Relaxed crystal structures

NaMnVO4 (Cmcm), relaxed in r2SCAN+U:
{"group": "Cmcm", "cell": {"a": 6.114, "b": 9.24, "c": 6.536}, "sites": [["Na", "4a", 0, 0, 0], ["Mn", "4c", 0, 0.3359, 0.25], ["V", "4c", 0, 0.6382, 0.25], ["O", "8f", 0, 0.2564, 0.5337], ["O", "8g", 0.2169, 0.5202, 0.25]]}

LiMnVO4 (Pc), relaxed in r2SCAN+U:
{"group": "Pn", "cell": {"a": 6.857, "b": 5.378, "c": 5.224, "beta": 89.6}, "sites": [["Li", "2a", 0.75, 0.3192, 0.995], ["Mn", "2a", 0.2455, 0.3261, 0.9952], ["V", "2a", -0.0014, 0.8171, -0.0001], ["O", "2a", 0.2, 0.6795, 0.8659], ["O", "2a", 0.7974, 0.6706, 0.8785], ["O", "2a", 0.9961, 0.131, 0.9369], ["O", "2a", 0.503, 0.2373, 0.8238]]}

KMnVO4 (Cmcm), relaxed in r2SCAN+U:
{"group": "Cmcm", "cell": {"a": 6.823, "b": 9.902, "c": 6.577}, "sites": [["K", "4a", 0, 0, 0], ["Mn", "4c", 0, 0.3487, 0.25], ["V", "4c", 0, 0.6304, 0.25], ["O", "8f", 0, 0.273, 0.5314], ["O", "8g", 0.1922, 0.5194, 0.25]]}

KMnVO4 (P-3), relaxed in r2SCAN+U:
{"group": "P-3", "cell": {"a": 5.621, "c": 8.294}, "sites": [["K", "1a", 0, 0, 0], ["K", "1b", 0, 0, 0.5], ["Mn", "2d", "1/3", "2/3", 0.2292], ["V", "2d", "1/3", "2/3", 0.7815], ["O", "2d", "1/3", "2/3", 0.986], ["O", "6g", 0.0367, 0.3818, 0.7167]]}

NaMnVO4 (P-3), relaxed in r2SCAN+U:
{"group": "P-3", "cell": {"a": 5.504, "c": 7.356}, "sites": [["Na", "1a", 0, 0, 0], ["Na", "1b", 0, 0, 0.5], ["Mn", "2d", "1/3", "2/3", 0.2732], ["V", "2d", "1/3", "2/3", 0.7683], ["O", "2d", "1/3", "2/3", 0.9974], ["O", "6g", 0.0446, 0.3625, 0.6932]]}

KMnVO4 (P321), relaxed in r2SCAN+U:
{"group": "P321", "cell": {"a": 5.609, "c": 8.372}, "sites": [["K", "1a", 0, 0, 0], ["K", "1b", 0, 0, 0.5], ["Mn", "2d", "1/3", "2/3", 0.2267], ["V", "2d", "1/3", "2/3", 0.7829], ["O", "2d", "1/3", "2/3", 0.9857], ["O", "6g", 0.0366, 0.3805, 0.7188]]}

KMnVO4 (P321), relaxed in PBEsol:
{"group": "P321", "cell": {"a": 5.514, "c": 8.422}, "sites": [["K", "1a", 0, 0, 0], ["K", "1b", 0, 0, 0.5], ["Mn", "2d", "1/3", "2/3", 0.2177], ["V", "2d", "1/3", "2/3", 0.7842], ["O", "2d", "1/3", "2/3", 0.9872], ["O", "6g", 0.0264, 0.379, 0.7202]]}

NaMnVO4 (P-1), relaxed in r2SCAN+U:
{"group": "P-1", "cell": {"a": 5.993, "b": 5.337, "c": 6.704, "alpha": 84.77, "beta": 95.25, "gamma": 121.48}, "sites": [["Na", "1a", 0, 0, 0], ["Na", "1b", 0, 0, 0.5], ["Mn", "2i", 0.5892, 0.3294, 0.6992], ["V", "2i", 0.225, 0.6097, 0.7742], ["O", "2i", 0.2759, 0.5178, 1.0135], ["O", "2i", -0.0694, 0.3185, 0.6901], ["O", "2i", 0.4685, 0.6446, 0.6307], ["O", "2i", 0.2387, 0.9441, 0.7601]]}

NaMnVO4 (Fdd2), relaxed in r2SCAN+U:
{"group": "Fdd2", "cell": {"a": 6.037, "b": 12.042, "c": 9.74}, "sites": [["V", "8a", 0, 0, 0], ["Mn", "8a", 0, 0, 0.3165], ["Na", "8a", 0, 0, 0.679], ["O", "16b", 0.1262, 0.9097, 0.1128], ["O", "16b", 0.1917, 0.062, 0.8966]]}

NaMnVO4 (C2/c), relaxed in r2SCAN+U:
{"group": "C2/c", "cell": {"a": 6.354, "b": 9.85, "c": 6.592, "beta": 117.57}, "sites": [["V", "4e", 0, 0.8801, 0.75], ["Mn", "4e", 0, 0.1737, 0.75], ["Na", "4e", 0, 0.5589, 0.75], ["O", "8f", 0.772, 0.9912, 0.6196], ["O", "8f", 0.9547, 0.7753, 0.9377]]}

NaMnVO4 (Cc), relaxed in PBE+U:
{"group": "Cc", "cell": {"a": 5.862, "b": 12.524, "c": 5.676, "beta": 115.42}, "sites": [["Na", "4a", 0, 0.1446, 0], ["Mn", "4a", 0.1647, 0.4061, 0.8235], ["V", "4a", 0.3155, 0.1335, 0.6739], ["O", "4a", 0.0429, 0.0615, 0.6021], ["O", "4a", 0.0787, 0.4351, 0.4148], ["O", "4a", 0.293, 0.2503, 0.8106], ["O", "4a", 0.3714, 0.16, 0.4038]]}

NaMnVO4 (Cc), relaxed in r2SCAN+U:
{"group": "Cc", "cell": {"a": 5.768, "b": 12.324, "c": 5.565, "beta": 115.18}, "sites": [["Na", "4a", 0, 0.145, 0.016], ["Mn", "4a", 0.1693, 0.4063, 0.8436], ["V", "4a", 0.3178, 0.1335, 0.6917], ["O", "4a", 0.0444, 0.061, 0.6272], ["O", "4a", 0.0838, 0.4353, 0.4326], ["O", "4a", 0.3007, 0.252, 0.8318], ["O", "4a", 0.3713, 0.1599, 0.416]]}
